Relaxed structures from a DFT study of interstitial Ar in InAl7N8 (Cm)

They can include metastable forms and reference structures, such as a clean host or a free molecule. Learned potentials proposed many of the starting structures, and made any amorphous part.

A periodic cell (Al28ArIn4N32, charge -1, atomic moments summing to 0.6 μB), relaxed in r2SCAN:
65
Lattice="-5.0701 6.3149 5.4776 5.0701 6.3149 -5.4776 -5.1002 6.3149 -5.4806" pbc="T T T"
Al -0.008 10.948 -8.087
N -0.864 9.39 -7.393
Al -2.746 9.447 -7.256
Al -2.482 12.542 -7.207
N -0.618 12.524 -7.221
In 0.339 9.648 -5.621
N -3.215 6.327 -5.468
Al 0.278 6.315 -5.473
N -3.532 9.56 -5.513
Al -0.029 12.518 -5.41
N -3.007 12.602 -5.414
Al -5.087 15.732 -5.4
N -3.147 15.804 -5.393
N 0.637 7.845 -4.521
Al 2.491 7.839 -4.491
Al -3.711 7.933 -4.511
Al -2.657 10.98 -4.536
Al -2.545 14.188 -4.518
N -5.622 7.913 -4.413
Ar -1.616 8.184 -4.392
N -5.747 11.05 -4.374
N -0.771 11.068 -4.441
N -5.744 14.282 -4.442
N -5.714 17.132 -4.358
Al -0.031 4.806 -2.776
Al -0.03 11.004 -2.751
N -3.151 4.743 -2.736
N 1.877 4.758 -2.71
Al 0.286 7.882 -2.693
N -3.194 10.972 -2.704
Al -5.092 11.056 -2.671
Al -5.142 14.205 -2.682
N -3.204 14.202 -2.706
N -3.429 7.9 -2.575
Al -5.325 7.873 -2.526
N 2.186 7.856 -2.489
N -0.701 12.61 -2.069
N -0.587 3.172 -1.999
N -0.713 6.397 -2.022
Al -2.474 3.165 -1.898
N -5.803 9.543 -1.881
Al -2.559 12.571 -1.918
Al -2.649 6.341 -1.821
Al -2.542 9.412 -1.787
N -0.556 9.416 -1.792
Al -7.624 12.637 -1.758
Al -7.646 9.517 -1.735
N -5.657 12.636 -1.729
N -2.847 12.417 -0.064
In -0.253 12.434 -0.079
N -2.41 3.155 -0.016
Al -0.408 3.25 -0.032
In -0.001 6.318 -0.037
N -3.132 6.305 0.059
N -2.963 9.412 0.05
In -5.072 9.498 0.063
Al -7.638 11.138 0.942
Al -2.491 4.765 0.996
N -5.735 7.743 0.965
Al -2.519 7.857 0.989
Al -2.466 10.928 1.014
N -5.727 11.291 0.953
Al -5.078 7.863 2.703
N -3.183 4.732 2.79
N -3.189 7.842 2.77

A periodic cell (Al56ArIn8N64), relaxed in r2SCAN:
129
Lattice="-10.1702 -6.3149 -0.003 10.1702 -6.3149 0.003 0.0301 -6.3149 10.9582" pbc="T T T"
Al -0.067 -9.472 0.015
N 1.927 -9.472 0.019
In -10.127 -6.341 -0.001
Al -5.138 -6.347 0.022
N -3.181 -6.336 0.017
In 0.043 -6.287 0.001
Al 5.032 -6.283 0.026
N 6.99 -6.293 0.019
N -2.936 -3.157 -0.001
In -4.824 -9.472 0.131
N -2.73 -9.472 0.097
N 1.641 -3.157 0.136
Al -0.263 -3.157 0.212
Al 2.541 -11.049 0.947
Al 2.541 -7.896 0.947
Al -2.453 -11.067 0.969
N -0.585 -10.972 1.02
N -0.585 -7.971 1.02
Al -7.671 -7.924 0.953
Al -2.453 -7.877 0.969
Al 7.56 -7.856 0.97
N -5.783 -7.826 0.994
N 4.43 -7.774 1.01
N -5.741 -4.856 1.007
Al -2.611 -4.774 0.967
N 4.388 -4.803 0.997
Al 2.5 -4.705 0.956
N -0.757 -4.689 1.068
N -0.757 -1.625 1.068
N -3.183 -11.072 2.741
Al -5.104 -7.872 2.744
N -3.183 -7.872 2.741
Al 5.066 -4.757 2.747
Al 5.058 -11.064 2.765
Al 0.018 -11.03 2.757
N 1.928 -11.028 2.772
N -8.281 -7.905 2.769
Al 0.019 -7.913 2.757
N 1.928 -7.916 2.771
Al 5.058 -7.88 2.765
N 6.962 -7.876 2.77
Al 10.144 -7.897 2.776
N -3.208 -4.753 2.767
Al -0.027 -4.732 2.773
N 1.889 -4.724 2.772
N -0.708 -9.472 3.51
N -5.796 -6.316 3.521
N 4.374 -6.314 3.524
N -0.722 -3.157 3.512
Al -2.504 -12.62 3.628
Al 2.494 -12.627 3.65
Al -7.578 -9.472 3.642
N -5.663 -9.472 3.644
Al -2.605 -9.472 3.627
Al 7.555 -9.472 3.647
Al -2.504 -6.324 3.628
Al 2.494 -6.317 3.65
N -0.574 -12.617 3.656
Al 2.6 -9.472 3.674
N 4.513 -9.472 3.7
N -0.574 -6.326 3.656
N -2.984 -12.624 5.427
In -10.106 -9.472 5.447
N -2.984 -6.32 5.427
Al 0.019 -12.623 5.475
N 1.964 -12.611 5.5
In 5.078 -12.588 5.491
N -8 -9.472 5.475
Al -5.119 -9.472 5.495
N -3.177 -9.472 5.472
In 0.007 -9.472 5.469
N 2.12 -9.472 5.506
N 7.053 -9.472 5.503
In 5.079 -6.355 5.491
Al 0.019 -6.321 5.475
N 1.964 -6.333 5.499
Al 5.094 -9.472 5.566
Al -2.439 -14.167 6.354
Al 2.564 -14.204 6.436
N -0.57 -14.083 6.446
N -0.719 -11.177 6.414
Al -7.607 -11.055 6.433
Al -2.586 -11.056 6.385
Al 7.732 -11.092 6.357
Al -2.586 -7.887 6.385
N -0.719 -7.767 6.415
N -0.57 -4.861 6.446
Al 2.543 -11.041 6.471
N -5.722 -10.947 6.487
N -5.722 -7.996 6.487
Al 2.544 -7.903 6.471
N 4.435 -10.913 6.585
N 4.435 -8.03 6.584
N -2.944 -14.042 8.1
Al -0.134 -11.208 8.131
N 7.227 -11.218 8.102
Al -0.132 -7.737 8.132
Al -4.796 -14.18 8.211
Al -0.019 -14.213 8.229
N 1.921 -14.187 8.239
Al 5.087 -14.217 8.236
N -8.25 -11.073 8.236
N 1.719 -11.124 8.204
Al 5.374 -11.081 8.214
Al -5.084 -11.043 8.233
N -3.151 -11.008 8.233
Al 10.151 -11.046 8.232
N -3.151 -7.936 8.233
N 1.72 -7.822 8.204
N -0.696 -12.661 9.043
N -5.775 -9.472 8.996
N 5.707 -9.473 9.045
N -0.697 -6.283 9.043
Al -2.59 -15.787 9.08
N -0.573 -15.787 9.12
Al 2.492 -15.788 9.13
Al -7.583 -12.65 9.106
N -5.634 -12.671 9.12
Al 7.62 -12.666 9.137
Al -2.551 -12.593 9.135
Al 2.587 -12.61 9.109
N 4.536 -12.589 9.124
Al -2.496 -9.473 9.113
N -0.513 -9.472 9.132
Al 1.411 -9.473 9.187
Ar 3.473 -9.478 9.177
N -7.998 -12.65 10.953
N 2.173 -12.609 10.956
In -5.054 -9.472 10.955

A periodic cell (Al56ArIn8N64, charge +2), relaxed in r2SCAN:
129
Lattice="-10.1702 -6.3149 -0.003 10.1702 -6.3149 0.003 0.0301 -6.3149 10.9582" pbc="T T T"
N -2.966 -9.481 0.01
Al -0.02 -9.472 0.046
N 1.922 -9.473 0.027
Al -5.108 -6.316 0.034
N -3.153 -6.316 0.029
In 0.005 -6.316 0.009
N 2.114 -6.316 0.015
Al 5.059 -6.316 0.047
N 7.013 -6.316 0.04
N -2.97 -3.152 0.011
N 1.922 -3.159 0.03
In 5.094 -3.163 0.001
Al -0.022 -3.162 0.05
Al 2.538 -11.055 0.943
Al -7.632 -7.89 0.94
Al -2.537 -7.907 0.936
Al 2.541 -7.899 0.947
Al -2.539 -4.725 0.937
Al 2.542 -4.732 0.945
Al -2.516 -11.053 0.95
N -0.644 -10.941 1.017
N -0.66 -8.008 1.025
Al 7.653 -7.894 0.953
N -5.759 -7.784 0.992
N 4.422 -7.784 1.026
N -5.76 -4.848 0.993
N 4.422 -4.848 1.025
N -0.662 -4.626 1.025
N -0.645 -1.691 1.017
Al 5.04 -11.05 2.729
Al -5.021 -11.03 2.727
Al -5.13 -7.895 2.726
N -3.226 -7.916 2.726
Al 5.148 -7.915 2.732
N -3.228 -4.716 2.726
N -3.131 -11.061 2.757
Al 0.004 -11.028 2.76
N 1.919 -11.021 2.765
N -8.252 -7.92 2.76
Al -0.032 -7.889 2.77
N 1.906 -7.875 2.786
N 7.038 -7.885 2.76
Al -0.032 -4.74 2.77
N 1.905 -4.749 2.779
Al 0.002 -1.603 2.76
N -0.684 -9.459 3.541
N -5.784 -6.315 3.499
Al -2.659 -6.315 3.487
Al 2.681 -6.308 3.494
N 4.535 -6.314 3.462
N -0.684 -3.17 3.539
Al -2.46 -12.631 3.64
Al 2.485 -12.629 3.638
Al -7.58 -9.484 3.647
Al -2.57 -9.472 3.637
Al 7.601 -9.474 3.64
N -0.751 -6.315 3.636
N -0.546 -12.63 3.665
N -5.662 -9.484 3.656
Al 2.592 -9.458 3.654
N 4.509 -9.462 3.662
N 2.884 -6.284 5.433
In -4.999 -12.629 5.479
N -2.914 -12.63 5.481
Al 0.011 -12.634 5.511
N 1.969 -12.628 5.499
In 5.036 -12.627 5.464
N -8.02 -9.495 5.493
Al -5.052 -9.456 5.472
N -3.148 -9.503 5.473
Al 5.127 -9.49 5.477
In 0.016 -9.442 5.503
N 2.15 -9.441 5.502
N 7.026 -9.444 5.475
N -2.977 -6.314 5.473
Al -1.12 -6.307 5.486
In 0.021 -3.206 5.5
Ar 1.006 -6.453 5.896
Al -2.497 -14.205 6.441
Al 2.56 -14.203 6.436
Al -2.499 -11.057 6.442
Al 2.561 -11.055 6.438
N -0.617 -14.108 6.484
N -0.618 -11.162 6.489
Al -7.359 -10.908 6.501
N -5.533 -10.886 6.529
N 4.459 -10.926 6.494
Al 7.465 -10.925 6.523
N 4.652 -8.058 6.533
N -5.71 -8.016 6.489
Al -2.728 -8.01 6.516
Al 2.836 -8.046 6.521
N -0.86 -4.791 6.54
N -0.879 -7.856 6.551
Al 0.017 -14.195 8.235
N 1.934 -14.2 8.239
N -8.244 -11.08 8.177
Al 0.018 -11.072 8.239
N 1.933 -11.064 8.241
Al 10.139 -11.065 8.231
Al -0.035 -7.896 8.246
N 1.931 -7.881 8.192
Al -4.989 -14.235 8.289
N -3.098 -14.229 8.264
Al 5.037 -14.233 8.274
Al -4.996 -11.032 8.287
N -3.104 -11.036 8.263
Al 5.042 -11.031 8.273
N 6.942 -11.022 8.307
N -3.233 -7.926 8.305
N -0.66 -12.634 9.006
N -5.799 -9.498 9.007
N 4.375 -9.453 9.012
N -0.706 -6.32 8.99
Al 2.486 -15.796 9.14
Al -7.545 -12.634 9.114
N -5.619 -12.633 9.131
Al 2.59 -12.632 9.142
Al 2.491 -9.473 9.147
Al -2.458 -15.789 9.159
N -0.541 -15.794 9.151
Al -2.536 -12.632 9.15
N 4.5 -12.631 9.16
Al 7.562 -12.632 9.152
Al -2.465 -9.477 9.159
N -0.547 -9.477 9.156
N -8.026 -12.63 10.936
In 0.035 -6.316 10.948
In -5.05 -9.47 10.955

A periodic cell (Al56ArIn8N64, charge -1, atomic moments summing to 0.6 μB), relaxed in r2SCAN:
129
Lattice="-10.1702 -6.3149 -0.003 10.1702 -6.3149 0.003 0.0301 -6.3149 10.9582" pbc="T T T"
Al -0.082 -9.472 0.019
N 1.896 -9.473 0.02
Al -5.153 -6.327 0.023
N -3.185 -6.342 0.016
Al 5.018 -6.302 0.027
N 6.985 -6.288 0.019
In -4.836 -9.471 0.135
N -2.741 -9.472 0.098
N 1.575 -3.158 0.147
Al -0.438 -3.156 0.207
Al 2.531 -11.043 0.946
Al 2.534 -7.903 0.945
Al -2.461 -11.068 0.966
N -0.596 -10.97 1.02
N -0.595 -7.973 1.02
Al -7.701 -7.933 0.951
Al -2.46 -7.876 0.966
N -5.798 -7.826 0.989
N 4.4 -7.777 1.015
Al 7.592 -7.842 0.973
N -5.775 -4.856 1.015
Al -2.581 -4.786 0.968
N 4.372 -4.803 0.992
Al 2.47 -4.697 0.954
N -0.723 -4.742 1.105
N -0.721 -1.571 1.106
N -3.19 -11.074 2.739
Al -5.115 -7.869 2.739
N -3.191 -7.871 2.738
Al 5.055 -4.76 2.742
Al -0.009 -14.205 2.788
Al 5.053 -11.056 2.751
Al 0.009 -11.032 2.757
N 1.915 -11.027 2.777
N -8.269 -7.905 2.785
Al 0.011 -7.911 2.756
N 1.917 -7.918 2.776
Al 5.054 -7.889 2.75
N 6.962 -7.878 2.767
N -3.209 -4.752 2.763
Al -0.01 -4.739 2.787
N 1.901 -4.725 2.789
N -0.72 -9.471 3.504
N -5.795 -6.311 3.52
N 4.376 -6.32 3.522
N -0.715 -3.157 3.516
Al -2.505 -12.624 3.626
N -5.661 -9.472 3.65
Al -2.614 -9.472 3.623
Al 7.56 -9.473 3.642
Al -2.506 -6.321 3.625
N -0.575 -12.614 3.668
Al 2.498 -12.621 3.652
Al -7.574 -9.472 3.652
Al 2.595 -9.472 3.673
N 4.509 -9.472 3.705
N -0.576 -6.33 3.667
Al 2.498 -6.323 3.652
N -2.987 -12.627 5.423
N -2.987 -6.318 5.424
Al 0.019 -12.624 5.477
N 1.964 -12.612 5.506
In 5.074 -12.591 5.493
In -10.106 -9.472 5.452
N -8.002 -9.472 5.484
Al -5.122 -9.472 5.505
N -3.18 -9.472 5.469
In 0.001 -9.472 5.463
N 2.117 -9.472 5.506
N 7.049 -9.472 5.5
In 5.075 -6.353 5.492
Al 0.019 -6.32 5.476
N 1.964 -6.332 5.505
Al 5.089 -9.472 5.566
Al -2.446 -14.167 6.354
Al 2.564 -14.206 6.448
N -0.578 -14.084 6.446
N -0.724 -11.18 6.4
Al -7.606 -11.053 6.445
Al -2.588 -11.059 6.379
Al 7.725 -11.092 6.356
Al -2.589 -7.885 6.379
N -0.724 -7.764 6.401
N -0.578 -4.86 6.446
Al 2.541 -11.038 6.478
N -5.722 -10.95 6.492
N -5.723 -7.995 6.492
Al 2.541 -7.906 6.478
N 4.431 -10.913 6.585
N 4.431 -8.031 6.584
N -2.952 -14.042 8.101
Al -0.131 -11.196 8.114
N 7.219 -11.218 8.103
Al -0.131 -7.749 8.115
Al -4.807 -14.178 8.213
Al -0.035 -14.207 8.232
N 1.898 -14.182 8.241
N -8.271 -11.078 8.238
N 1.722 -11.125 8.206
Al 5.364 -11.083 8.216
Al 10.135 -11.052 8.235
N -3.155 -11.007 8.219
N -3.156 -7.938 8.22
N 1.723 -7.822 8.206
Al 5.076 -14.233 8.254
Al -5.093 -11.026 8.252
N -0.707 -12.648 9.032
N -5.839 -9.471 8.972
N -0.504 -9.472 9.044
N 5.69 -9.473 9.043
N -0.707 -6.297 9.032
Al -2.606 -15.787 9.081
N -0.589 -15.787 9.12
Al 2.464 -15.787 9.132
N -5.643 -12.671 9.115
Al 7.608 -12.674 9.134
Al -7.591 -12.649 9.107
Al -2.562 -12.585 9.132
Al 2.579 -12.611 9.11
N 4.527 -12.589 9.119
Al -2.483 -9.472 9.096
Al 1.384 -9.473 9.21
Ar 3.457 -9.476 9.209
In 0.073 -12.61 10.947
In -4.973 -9.477 10.927
In 0.072 -6.334 10.948
N -8.002 -12.648 10.952
N 2.168 -12.612 10.955
N -2.554 -9.47 10.956

A periodic cell (Al56ArIn8N64, charge +1, atomic moments summing to 0.8 μB), relaxed in r2SCAN:
129
Lattice="-10.1702 -6.3149 -0.003 10.1702 -6.3149 0.003 0.0301 -6.3149 10.9582" pbc="T T T"
Al -0.013 -9.472 0.032
N 1.952 -9.472 0.021
N -8.033 -6.352 0.014
In 0.004 -6.257 0.03
N 2.138 -6.278 0.018
N -3.007 -3.157 -0.001
In 0.004 -0.056 0.03
Al -1.143 -3.157 0.052
Ar 0.917 -3.157 0.482
Al 2.542 -11.058 0.954
Al -2.512 -11.043 0.954
N -0.628 -10.95 1.008
N -0.628 -7.994 1.008
Al -2.512 -7.901 0.955
Al 2.542 -7.887 0.955
Al -7.358 -7.806 0.989
N 4.442 -7.769 1.01
Al 7.41 -7.756 1.045
N -5.729 -4.86 1.007
Al -2.761 -4.873 1.042
Al 2.813 -4.824 0.992
N -5.531 -7.727 1.052
N 4.639 -4.902 1.055
N -0.94 -4.725 1.089
N -0.94 -1.588 1.09
N -8.26 -7.914 2.699
N 1.91 -4.716 2.702
Al -5.012 -11.076 2.797
N -3.114 -11.068 2.785
Al 5.012 -11.076 2.795
Al 0.003 -11.036 2.756
N 1.918 -11.041 2.76
Al -5.012 -7.869 2.797
N -3.114 -7.877 2.785
Al 0.003 -7.908 2.756
N 1.918 -7.904 2.76
Al 5.012 -7.869 2.795
N 6.906 -7.861 2.839
Al 10.113 -7.894 2.754
N -3.265 -4.769 2.836
Al -0.058 -4.735 2.751
N -0.671 -9.472 3.528
N -5.815 -6.34 3.531
N 4.355 -6.29 3.534
N -0.728 -3.157 3.508
Al -7.564 -9.472 3.625
Al -2.476 -12.628 3.678
N -0.559 -12.628 3.683
Al 2.473 -12.643 3.655
N -5.633 -9.472 3.652
Al -2.548 -9.472 3.669
Al 2.571 -9.472 3.662
N 4.477 -9.472 3.679
Al 7.54 -9.472 3.668
Al -2.477 -6.317 3.678
N -0.559 -6.316 3.683
Al 2.473 -6.302 3.655
In -5.06 -12.631 5.471
N -2.948 -12.633 5.49
Al -0.001 -12.623 5.53
N 1.939 -12.628 5.506
N -8.04 -9.473 5.455
Al -5.095 -9.473 5.508
N -3.136 -9.472 5.508
In 0.023 -9.473 5.489
N 2.13 -9.473 5.494
Al 5.073 -9.473 5.523
N 7.031 -9.473 5.518
In -5.06 -6.316 5.471
N -2.948 -6.313 5.49
Al -0.002 -6.321 5.531
N 1.939 -6.318 5.506
In 0.022 -3.158 5.463
Al -2.497 -14.208 6.426
Al 2.554 -14.211 6.42
Al -2.519 -11.061 6.42
Al 2.563 -11.053 6.431
Al 7.673 -11.053 6.429
Al -7.616 -11.049 6.417
Al -2.519 -7.884 6.421
Al 2.563 -7.892 6.431
N -0.624 -14.096 6.494
N -0.642 -11.16 6.513
N -5.743 -10.939 6.471
N 4.443 -10.948 6.49
N -5.743 -8.007 6.471
N 4.442 -7.998 6.49
N -0.642 -7.785 6.513
N -0.625 -4.848 6.494
Al -4.999 -14.198 8.196
N -3.104 -14.213 8.228
Al 0.02 -14.183 8.24
N 1.935 -14.179 8.24
Al 5.054 -14.207 8.209
N -8.235 -11.081 8.237
Al -5.116 -11.054 8.205
N -3.211 -11.069 8.207
Al 5.172 -11.063 8.199
N 7.066 -11.047 8.231
N -3.212 -7.877 8.207
Al 0.019 -4.762 8.24
Al -0.008 -11.038 8.262
N 1.929 -11.029 8.262
Al -0.008 -7.907 8.262
N 1.929 -7.917 8.262
N 4.59 -9.473 8.911
N -0.665 -12.615 9.021
N -5.774 -9.473 8.975
Al -2.641 -9.473 8.984
Al 2.729 -9.473 9.02
N -0.665 -6.33 9.021
Al -2.443 -15.788 9.119
N -0.525 -15.787 9.138
Al 2.494 -15.787 9.117
Al -7.563 -12.65 9.126
N -5.646 -12.643 9.127
Al -2.553 -12.628 9.117
Al 2.607 -12.61 9.13
N 4.524 -12.617 9.131
Al 7.617 -12.632 9.12
N -0.739 -9.473 9.138
In -4.97 -15.787 10.94
In 5.04 -15.787 10.943
N -3.144 -12.668 10.941
N 7.026 -12.592 10.943
N 2.96 -9.472 10.909
N -2.873 -15.787 10.956
Al -5.043 -12.624 10.952
Al 5.127 -12.635 10.955

A periodic cell (Al56ArIn8N64), relaxed in r2SCAN:
129
Lattice="-10.1702 -6.3149 -0.003 10.1702 -6.3149 0.003 0.0301 -6.3149 10.9582" pbc="T T T"
Al -0.027 -9.472 0.033
N 1.943 -9.472 0.022
N -8.031 -6.353 0.014
In 0.008 -6.256 0.036
N 2.138 -6.277 0.018
N -3.004 -3.158 0.004
In 0.009 -0.058 0.036
Al -1.13 -3.159 0.086
Ar 0.86 -3.163 0.71
Al -2.537 -11.038 0.947
Al -7.354 -7.865 0.946
Al -2.538 -7.907 0.947
Al 2.817 -4.766 0.95
Al 2.539 -11.064 0.953
N -0.643 -10.949 1.008
N -0.643 -7.995 1.008
Al 2.539 -7.88 0.954
N 4.439 -7.778 1.009
Al 7.391 -7.748 1.044
N -5.731 -4.851 1.005
Al -2.782 -4.883 1.041
N -5.524 -7.7 1.067
N 4.647 -4.929 1.071
N -0.975 -4.763 1.107
N -0.972 -1.554 1.106
N -8.26 -7.905 2.714
N 1.91 -4.726 2.718
Al -5.021 -11.08 2.793
N -3.116 -11.068 2.79
Al 5.004 -11.077 2.794
Al -0.004 -11.036 2.754
N 1.913 -11.04 2.76
Al -5.021 -7.865 2.792
N -3.117 -7.877 2.79
Al -0.005 -7.909 2.754
N 1.912 -7.905 2.76
Al 5.005 -7.868 2.794
N 6.897 -7.859 2.844
Al 10.11 -7.884 2.761
N -3.275 -4.771 2.841
Al -0.062 -4.747 2.759
N -0.674 -9.473 3.532
N -5.817 -6.336 3.539
N 4.354 -6.294 3.542
N -0.734 -3.158 3.507
Al -7.567 -9.473 3.624
Al -2.48 -12.625 3.677
N -0.563 -12.621 3.693
Al 2.474 -12.646 3.653
N -5.634 -9.472 3.658
Al -2.553 -9.472 3.668
Al 2.568 -9.472 3.66
N 4.473 -9.472 3.676
Al 7.534 -9.473 3.665
Al -2.48 -6.32 3.678
N -0.564 -6.325 3.694
Al 2.474 -6.3 3.654
In -5.054 -12.621 5.467
N -2.943 -12.627 5.493
Al 0.002 -12.618 5.537
N 1.939 -12.626 5.51
N -8.04 -9.473 5.461
Al -5.097 -9.472 5.508
N -3.135 -9.472 5.512
In 0.028 -9.472 5.493
N 2.133 -9.473 5.493
Al 5.071 -9.473 5.521
N 7.032 -9.473 5.517
In -5.055 -6.325 5.467
N -2.943 -6.319 5.493
Al 0.001 -6.327 5.538
N 1.938 -6.32 5.511
In 0.023 -3.158 5.46
Al -2.495 -14.206 6.425
Al 2.552 -14.209 6.423
Al -7.618 -11.05 6.42
Al -2.514 -11.057 6.426
Al 7.675 -11.055 6.428
Al 2.57 -11.05 6.438
Al -2.515 -7.888 6.427
Al 2.57 -7.895 6.438
N -0.622 -14.096 6.493
N -0.638 -11.155 6.525
N 4.448 -10.959 6.467
N -5.743 -10.935 6.474
N -5.743 -8.01 6.475
N 4.447 -7.986 6.468
N -0.639 -7.79 6.526
N -0.623 -4.849 6.493
Al -4.996 -14.202 8.178
N -3.097 -14.204 8.22
Al 0.014 -14.183 8.243
N 1.93 -14.18 8.242
Al 5.055 -14.208 8.212
N -8.241 -11.08 8.239
Al -5.115 -11.052 8.208
N -3.207 -11.061 8.211
Al 5.174 -11.059 8.181
N 7.073 -11.057 8.223
N -3.208 -7.884 8.212
Al 0.013 -4.762 8.244
Al 0.01 -11.035 8.276
N 1.938 -11.029 8.259
Al 0.01 -7.911 8.276
N 1.937 -7.916 8.259
N 4.615 -9.473 8.837
N -0.664 -12.612 9.024
N -5.779 -9.473 8.974
Al -2.624 -9.473 9
N -0.664 -6.333 9.024
Al -2.466 -15.787 9.123
N -0.537 -15.787 9.138
Al 2.488 -15.787 9.12
Al -7.565 -12.656 9.127
N -5.647 -12.64 9.12
Al -2.553 -12.627 9.118
Al 2.606 -12.603 9.131
N 4.523 -12.619 9.124
Al 7.617 -12.634 9.121
Al 2.749 -9.472 9.084
N -0.719 -9.473 9.167
In 5.04 -15.787 10.939
N -3.157 -12.668 10.931
N 7.014 -12.593 10.934
N 2.974 -9.473 10.909
In 5.129 -9.472 10.916
N -2.901 -15.788 10.953
Al -5.056 -12.627 10.952
Al 5.115 -12.633 10.956

A periodic cell (Al56ArIn8N64), relaxed in r2SCAN:
129
Lattice="-10.1702 -6.3149 -0.003 10.1702 -6.3149 0.003 0.0301 -6.3149 10.9582" pbc="T T T"
In 0.012 -12.619 0.004
Al -0.029 -9.463 0.045
N 1.932 -9.466 0.046
In 5.103 -9.469 0.023
N -8.045 -6.317 0.01
Al -5.095 -6.316 0.037
N -3.161 -6.304 0.04
In 0.02 -6.309 0.016
N 2.129 -6.303 0.025
N 7.018 -6.309 0.039
N -2.961 -3.147 0.024
N 1.937 -3.148 0.048
Al 5.079 -6.307 0.05
Al -0.021 -3.146 0.056
Al 2.544 -11.058 0.948
Al -2.549 -11.04 0.954
N -0.677 -10.929 1.005
N -0.681 -7.998 1.008
Al -7.593 -7.885 0.957
Al -2.551 -7.885 0.954
Al 2.553 -7.875 0.953
Al 7.64 -7.887 0.976
N -5.72 -7.774 1.025
N 4.431 -7.767 1.014
N -5.751 -4.857 1.004
N 4.448 -4.841 1.026
Al -2.52 -4.726 0.967
Al 2.575 -4.73 0.964
N -0.643 -4.624 1.014
N -0.651 -1.669 1.018
Al -0.057 -11.052 2.741
N 1.839 -11.071 2.731
Al 5.046 -11.032 2.743
Al -10.09 -7.876 2.726
Al -0.063 -7.873 2.743
N 1.829 -7.85 2.727
Al 0.072 -4.73 2.733
N -3.169 -11.07 2.774
N -8.194 -7.882 2.756
Al -5.087 -7.857 2.776
N -3.17 -7.857 2.776
Al 5.05 -7.893 2.764
N 6.998 -7.906 2.803
Al 5.084 -4.753 2.775
N -3.153 -4.696 2.771
N 1.971 -4.729 2.762
N -0.476 -3.143 3.421
N -0.704 -9.465 3.514
Al 2.389 -9.455 3.492
N 4.229 -9.435 3.529
N 4.403 -6.323 3.546
Al 7.852 -9.428 3.634
N -5.764 -6.28 3.561
Al -2.492 -12.642 3.67
N -0.577 -12.635 3.664
Al 2.513 -12.615 3.656
Al -7.571 -9.466 3.666
N -5.639 -9.464 3.675
Al -2.609 -9.464 3.657
Al -2.497 -6.28 3.67
N -0.576 -6.29 3.672
Al 2.517 -6.313 3.651
Ar 5.963 -10.171 5.134
In 0.012 -15.749 5.503
N 1.925 -12.662 5.479
N -2.912 -12.639 5.513
Al 0.014 -12.607 5.501
N -8.014 -9.48 5.493
Al -5.094 -9.5 5.527
N -3.125 -9.463 5.516
In -0.033 -9.453 5.473
N 2.126 -9.473 5.487
Al 4.004 -9.52 5.512
N 8.009 -9.398 5.537
In 5.141 -6.394 5.504
N -2.936 -6.282 5.521
Al 0.035 -6.319 5.504
N 1.956 -6.306 5.486
In 5.073 -12.667 5.556
Al -7.6 -11.044 6.44
Al -2.515 -11.045 6.448
Al -2.515 -7.872 6.445
Al -2.296 -14.16 6.48
Al 2.542 -14.234 6.455
Al 2.344 -11.187 6.546
N -0.616 -11.14 6.505
N -5.707 -10.985 6.49
Al 7.905 -11.048 6.487
N -5.739 -8.054 6.527
N 4.306 -8.015 6.521
N -0.622 -7.773 6.505
Al 2.44 -7.786 6.517
N -0.437 -13.969 6.591
N 4.156 -11.065 6.611
N -0.427 -4.92 6.559
N -3.153 -14.223 8.218
Al -5.065 -11.049 8.237
Al 5.061 -11.037 8.231
N 7.008 -11.014 8.204
Al 5.095 -7.94 8.216
Al 0.079 -14.162 8.303
N 1.982 -14.187 8.295
Al 5.099 -14.234 8.262
Al -10.081 -11.073 8.284
N -8.18 -11.068 8.28
Al -0.058 -11.067 8.29
N 1.83 -11.08 8.339
N -3.147 -11.03 8.255
N -3.155 -7.901 8.251
Al -0.03 -7.859 8.272
N 1.879 -7.864 8.298
N -0.716 -12.633 9.048
N -5.742 -9.488 9.022
N 4.376 -9.477 9.011
N -0.705 -6.292 9.026
Al -2.464 -15.777 9.117
N -5.618 -12.656 9.142
Al -2.593 -12.635 9.15
Al 7.578 -12.609 9.138
N -0.532 -15.782 9.152
Al 2.549 -15.787 9.164
Al -7.532 -12.63 9.157
Al 2.631 -12.626 9.17
N 4.548 -12.628 9.17
Al -2.489 -9.46 9.152
N -0.579 -9.455 9.167
Al 2.483 -9.475 9.158
In -5.044 -15.781 10.954
N -2.939 -15.779 10.953

A periodic cell (Al28ArIn4N32), relaxed in r2SCAN:
65
Lattice="-5.0701 6.3149 5.4776 5.0701 6.3149 -5.4776 -5.1002 6.3149 -5.4806" pbc="T T T"
Al -0.14 11.019 -8.23
N -2.01 11.126 -8.214
N -0.443 9.325 -7.373
Al -2.624 15.772 -7.351
Al -2.325 9.474 -7.31
Al -2.215 12.707 -7.285
Al 2.323 9.309 -7.231
N -0.278 12.789 -7.209
N -3.03 6.403 -5.547
N -3.16 9.515 -5.541
N -2.962 12.629 -5.546
N -3.174 15.692 -5.54
In -0.014 9.473 -5.363
N 2.065 9.46 -5.385
N -5.416 17.257 -4.663
Al -2.566 7.931 -4.569
Al -2.569 11.07 -4.566
Al -2.532 14.19 -4.563
N -0.694 7.741 -4.465
Al 2.504 7.861 -4.497
N -5.792 8.045 -4.456
N -5.745 10.968 -4.504
N -0.697 11.203 -4.465
N -5.741 14.312 -4.499
N -3.215 8.036 -2.788
Al -5.11 11.043 -2.755
N -3.198 11.04 -2.751
Al -5.06 14.124 -2.775
N -3.198 14.124 -2.781
N -3.155 4.706 -2.725
Al -1.25 4.779 -2.738
Ar 0.852 4.807 -2.712
Al -0.091 7.833 -2.72
N 1.892 7.812 -2.695
Al -5.071 8.029 -2.75
Al -0.018 11.085 -2.732
N -5.814 9.52 -1.96
N -0.73 12.652 -2.021
N -1.046 6.435 -1.907
Al -2.495 9.512 -1.855
N -0.585 9.471 -1.881
Al -2.608 12.595 -1.851
Al -7.6 12.673 -1.869
N -0.869 3.096 -1.78
Al -2.936 6.474 -1.751
N -5.686 12.601 -1.844
In -0.004 0.138 -0.093
In 0.001 6.317 -0.107
Al 0.033 9.398 -0.069
Al -0.087 3.179 -0.019
N -2.927 9.531 0.01
In -5.074 9.556 0.01
Al -5.178 12.59 0.021
N -3.144 12.581 0.033
Al -5.061 6.374 0.13
N -3.17 6.351 0.135
Al -7.909 11.043 0.751
Al -2.216 11.063 0.884
N -6.043 11.171 0.896
Al -2.527 4.75 0.964
N -5.732 7.854 1.014
Al -2.516 7.941 0.967
N -3.179 4.769 2.763
Al -5.139 7.955 2.76
N -3.16 7.987 2.767
